Relaxed structures from a DFT study of Pt on Ga's site in GaAs (F-43m)

They can include metastable forms and reference structures, such as a clean host or a free molecule. Learned potentials proposed many of the starting structures, and made any amorphous part.

A periodic cell (As108Ga107Pt, charge -2, net moment 1 μB), relaxed in HSE06:
216
Lattice="0 0 -17.0037 17.0042 0 0 0 -17.0043 0" pbc="T T T"
Ga 11.357 -17 -16.999
Ga 2.783 -14.232 -16.983
Ga 5.657 -11.347 -17.001
Ga 14.176 -8.5 -17.002
Ga 11.341 -5.664 -16.994
Ga 0.005 -5.64 -16.999
Ga 14.214 -2.78 -16.938
As 1.34 -15.694 -15.665
As 7.081 -15.588 -15.59
As 12.775 -15.588 -15.586
As 4.234 -12.771 -15.6
As 9.921 -12.751 -15.586
As 15.582 -12.776 -15.595
As 1.413 -9.924 -15.591
As 7.079 -9.922 -15.589
As 12.755 -9.92 -15.587
As 4.248 -7.08 -15.588
As 9.916 -7.089 -15.586
As 15.59 -7.076 -15.587
As 7.085 -4.253 -15.587
As 1.413 -4.216 -15.591
As 12.754 -4.248 -15.584
As 4.241 -1.422 -15.591
As 9.924 -1.415 -15.586
As 15.608 -1.369 -15.53
Ga 2.797 -16.983 -14.207
Ga 0.022 -14.232 -14.221
Ga 5.656 -14.173 -14.173
Ga 11.35 -14.182 -14.183
Ga 2.829 -11.352 -14.176
Ga 14.183 -11.35 -14.182
Ga 8.498 -11.34 -14.173
Ga 0 -8.501 -14.175
Ga 5.659 -8.504 -14.174
Ga 11.338 -8.506 -14.17
Ga 8.499 -5.67 -14.17
Ga 14.167 -5.664 -14.162
Ga 2.817 -5.647 -14.187
Ga 5.661 -2.825 -14.18
Ga 11.335 -2.839 -14.162
Ga 16.954 -2.824 -14.166
Ga 8.503 0 -14.172
Ga 14.154 -0.046 -14.149
As 4.244 -15.595 -12.761
As 9.92 -15.585 -12.753
As 15.577 -15.593 -12.762
As 1.404 -12.771 -12.771
As 7.079 -12.755 -12.757
As 12.755 -12.756 -12.756
As 4.245 -9.926 -12.759
As 9.916 -9.922 -12.755
As 15.587 -9.921 -12.756
As 1.416 -7.08 -12.757
As 7.079 -7.089 -12.755
As 12.75 -7.089 -12.75
As 4.247 -4.247 -12.757
As 1.413 -1.421 -12.764
As 7.084 -1.417 -12.753
As 9.913 -4.257 -12.749
As 15.583 -4.273 -12.726
As 12.718 -1.425 -12.716
Ga 17.002 -0.002 -11.352
Ga 5.662 -17 -11.342
Ga 2.831 -14.173 -11.348
Ga 8.499 -14.171 -11.342
Ga 14.18 -14.177 -11.342
Ga 0.003 -11.347 -11.347
Ga 5.664 -11.339 -11.34
Ga 11.338 -11.341 -11.342
Ga 2.83 -8.504 -11.345
Ga 8.5 -8.503 -11.338
Ga 14.172 -8.505 -11.336
Ga 5.661 -5.666 -11.343
Ga 11.337 -5.669 -11.333
Ga 16.997 -5.679 -11.324
Ga 2.824 -2.824 -11.344
Ga 8.5 -2.833 -11.335
Ga 14.164 -2.841 -11.33
Ga 11.319 -0.003 -11.317
As 1.414 -15.588 -9.923
As 7.082 -15.586 -9.922
As 12.752 -15.586 -9.917
As 4.247 -12.755 -9.925
As 9.916 -12.753 -9.923
As 15.587 -12.752 -9.918
As 1.415 -9.922 -9.925
As 7.082 -9.921 -9.922
As 12.751 -9.92 -9.921
As 4.249 -7.089 -9.925
As 9.917 -7.087 -9.918
As 15.584 -7.092 -9.909
As 1.417 -4.252 -9.919
As 7.083 -4.254 -9.921
As 12.75 -4.255 -9.908
As 4.251 -1.417 -9.92
As 9.91 -1.421 -9.905
As 15.587 -1.417 -9.92
Ga 8.499 -17 -8.505
Ga 0.001 -14.172 -8.5
Ga 5.662 -14.171 -8.505
Ga 11.336 -14.168 -8.503
Ga 2.831 -11.341 -8.506
Ga 8.501 -11.338 -8.503
Ga 14.171 -11.333 -8.502
Ga 0 -8.505 -8.505
Ga 5.666 -8.503 -8.504
Ga 11.338 -8.501 -8.5
Ga 2.834 -5.67 -8.505
Ga 8.504 -5.666 -8.501
Ga 14.174 -5.665 -8.492
Ga 0.002 -2.831 -8.5
Ga 5.669 -2.833 -8.504
Ga 11.342 -2.831 -8.492
Ga 2.832 0 -8.502
Ga 14.174 0.002 -8.498
As 4.251 -15.586 -7.084
As 9.914 -15.584 -7.091
As 15.589 -15.586 -7.079
As 1.418 -12.752 -7.083
As 7.081 -12.753 -7.088
As 12.75 -12.748 -7.089
As 4.249 -9.922 -7.088
As 9.918 -9.918 -7.086
As 15.584 -9.906 -7.09
As 1.418 -7.089 -7.088
As 7.086 -7.087 -7.087
As 12.754 -7.082 -7.08
As 4.255 -4.257 -7.092
As 9.923 -4.251 -7.081
As 15.589 -4.245 -7.076
As 1.418 -1.415 -7.08
As 7.099 -1.421 -7.095
As 12.759 -1.415 -7.075
Ga 11.335 -16.993 -5.67
Ga 2.821 -14.182 -5.654
Ga 8.501 -14.168 -5.668
Ga 14.167 -14.162 -5.665
Ga 5.662 -11.341 -5.666
Ga 11.338 -11.332 -5.666
Ga 16.998 -11.323 -5.678
Ga 2.834 -8.506 -5.667
Ga 8.504 -8.501 -5.666
Ga 14.175 -8.492 -5.66
Ga 0.01 -5.664 -5.663
Ga 5.671 -5.669 -5.668
Ga 11.346 -5.659 -5.658
Ga 2.842 -2.839 -5.669
Ga 8.512 -2.831 -5.663
Ga 5.687 -0.003 -5.685
Ga 0.005 -17 -5.647
Ga 14.192 -2.813 -5.642
As 7.087 -15.586 -4.252
As 12.745 -15.582 -4.26
As 9.915 -12.748 -4.254
As 15.585 -12.728 -4.275
As 7.083 -9.92 -4.254
As 12.753 -9.91 -4.252
As 4.254 -7.09 -4.255
As 9.924 -7.082 -4.251
As 7.096 -4.255 -4.255
As 1.421 -4.248 -4.25
As 4.288 -1.425 -4.286
As 1.418 -15.589 -4.229
As 4.248 -12.756 -4.249
As 1.417 -9.92 -4.249
As 15.59 -7.073 -4.242
As 12.763 -4.241 -4.242
As 9.929 -1.415 -4.246
As 15.599 -1.402 -4.218
Ga 2.855 -0.046 -2.85
Ga 14.199 -16.941 -2.805
Ga 5.662 -14.177 -2.825
Ga 11.339 -14.162 -2.837
Ga 16.951 -14.177 -2.832
Ga 2.822 -11.351 -2.822
Ga 8.502 -11.333 -2.833
Ga 14.166 -11.336 -2.838
Ga 0.002 -8.5 -2.828
Ga 5.668 -8.505 -2.833
Ga 11.344 -8.492 -2.83
Ga 2.842 -5.664 -2.837
Ga 8.512 -5.665 -2.831
Ga 14.195 -5.635 -2.81
Ga 0.066 -2.78 -2.79
Ga 5.674 -2.842 -2.84
Ga 11.362 -2.813 -2.813
Ga 8.506 0.002 -2.83
As 4.242 -15.593 -1.427
As 9.925 -15.586 -1.415
As 15.605 -15.562 -1.398
As 1.409 -12.776 -1.422
As 7.086 -12.751 -1.418
As 12.729 -12.727 -1.419
As 4.248 -9.921 -1.418
As 9.914 -9.906 -1.42
As 15.589 -9.922 -1.416
As 1.417 -7.076 -1.415
As 7.095 -7.092 -1.421
As 12.763 -7.073 -1.414
As 4.278 -4.274 -1.422
As 9.928 -4.245 -1.415
As 15.603 -4.205 -1.401
As 1.475 -1.37 -1.396
As 7.085 -1.417 -1.418
As 12.785 -1.402 -1.405
Ga 14.171 -14.176 -0.053
Ga 2.839 -2.825 -0.05
Pt 16.941 -0.074 -0.064
Ga 8.504 -14.172 0.001
Ga -0.001 -11.36 -0.002
Ga 11.326 -11.323 -0.006
Ga 2.83 -8.501 0
Ga 8.5 -8.504 0
Ga 5.68 -5.68 -0.007
Ga 8.505 -2.831 0.001
Ga 5.653 -0.002 -0.002
